Relaxed crystal structures

FeAlO3 (Pna21), relaxed in r2SCAN+U:
{"group": "Pna2_1", "cell": {"a": 4.975, "b": 8.561, "c": 9.287}, "sites": [["Fe", "4a", 0.1843, 0.1501, 0.5827], ["Fe", "4a", 0.6664, 0.0318, 0.8017], ["Al", "4a", 0.1676, 0.155, 0.0053], ["Al", "4a", 0.8189, 0.163, 0.3075], ["O", "4a", 0.9865, 0.3208, 0.4194], ["O", "4a", 0.4991, 0.4897, 0.4315], ["O", "4a", 0.6647, 0.0062, 0.2021], ["O", "4a", 0.1465, 0.1667, 0.1975], ["O", "4a", 0.8361, 0.1687, 0.6744], ["O", "4a", 0.4995, 0.1751, 0.9462]]}

FeAl3O6 (Pna21), relaxed in r2SCAN+U:
{"group": "Pna2_1", "cell": {"a": 4.873, "b": 8.434, "c": 9.075}, "sites": [["Al", "4a", 0.1955, 0.1544, 0.58], ["Al", "4a", 0.6836, 0.027, 0.7863], ["Fe", "4a", 0.1923, 0.1466, -0.0096], ["Al", "4a", 0.8135, 0.161, 0.3055], ["O", "4a", 0.985, 0.324, 0.4241], ["O", "4a", 0.5286, 0.4792, 0.4248], ["O", "4a", 0.6538, -0.0007, 0.1994], ["O", "4a", 0.1566, 0.1639, 0.1988], ["O", "4a", 0.8519, 0.1676, 0.6649], ["O", "4a", 0.5467, 0.1635, 0.927]]}

FePO4 (Cc), relaxed in r2SCAN+U:
{"group": "Cc", "cell": {"a": 5.139, "b": 9.099, "c": 8.636, "beta": 89.85}, "sites": [["Fe", "4a", 0, 0.3361, 0], ["P", "4a", 0.0004, 0.6641, 0.8738], ["O", "4a", 0.882, 0.5172, 0.9258], ["O", "4a", 0.7288, 0.2013, 0.9809], ["O", "4a", 0.2904, 0.2834, 0.8827], ["O", "4a", 0.101, 0.3463, 0.207]]}

FePO4 (Pc), relaxed in r2SCAN+U:
{"group": "Pn", "cell": {"a": 5.164, "b": 5.231, "c": 7.178, "beta": 90.08}, "sites": [["Fe", "2a", 0, 0.8031, 0.127], ["P", "2a", 0.5012, 0.6963, 0.8775], ["O", "2a", 0.3439, 0.7719, 0.05], ["O", "2a", 0.79, 0.7287, 0.9226], ["O", "2a", 0.9309, 0.1346, 0.2101], ["O", "2a", 0.9423, 0.5826, 0.3276]]}

FePO4 (P63), relaxed in r2SCAN+U:
{"group": "P6_3", "cell": {"a": 12.814, "c": 5.233}, "sites": [["Fe", "6c", 0.0806, 0.4168, 0.751], ["P", "6c", 0.3322, 0.4166, 0.7517], ["O", "6c", 0.2054, 0.3874, 0.6746], ["O", "6c", 0.133, 0.5809, 0.7129], ["O", "6c", 0.0282, 0.3712, 0.0867], ["O", "6c", 0.3318, 0.3825, 0.0329]]}

Fe2P2O7 (Pmn21), relaxed in r2SCAN+U:
{"group": "Pmn2_1", "cell": {"a": 12.431, "b": 5.533, "c": 5.23}, "sites": [["Fe", "4b", 0.2536, 0.2143, 0.57], ["P", "4b", 0.1186, 0.2859, 0.085], ["O", "4b", 0.1447, 0.5394, 0.1763], ["O", "4b", 0.1895, 0.1037, 0.2363], ["O", "4b", 0.1258, 0.2439, 0.8028], ["O", "2a", 0, 0.2234, 0.1801]]}

FePO4 (I-4), relaxed in r2SCAN+U:
{"group": "I-4", "cell": {"a": 5.108, "c": 7.633}, "sites": [["Fe", "2c", 0, 0.5, 0.25], ["P", "2a", 0, 0, 0], ["O", "8g", 0.1151, 0.2189, 0.114]]}

FePO4 (Cc), relaxed in r2SCAN+U:
{"group": "Cc", "cell": {"a": 5.125, "b": 9.137, "c": 17.131, "beta": 89.92}, "sites": [["Fe", "4a", 0, 0.9893, 0], ["Fe", "4a", -0.0115, 0.6845, 0.2495], ["P", "4a", 0.0018, 0.3164, 0.9369], ["P", "4a", -0.0127, 0.0127, 0.1871], ["O", "4a", 0.8834, 0.1694, 0.9619], ["O", "4a", 0.7302, 0.8529, 0.9913], ["O", "4a", 0.2912, 0.9351, 0.9416], ["O", "4a", 0.1005, -0.0001, 0.1045], ["O", "4a", 0.8714, 0.8663, 0.2141], ["O", "4a", 0.7071, 0.5558, 0.2432], ["O", "4a", 0.2701, 0.6282, 0.1869], ["O", "4a", 0.1035, 0.6919, 0.3527]]}
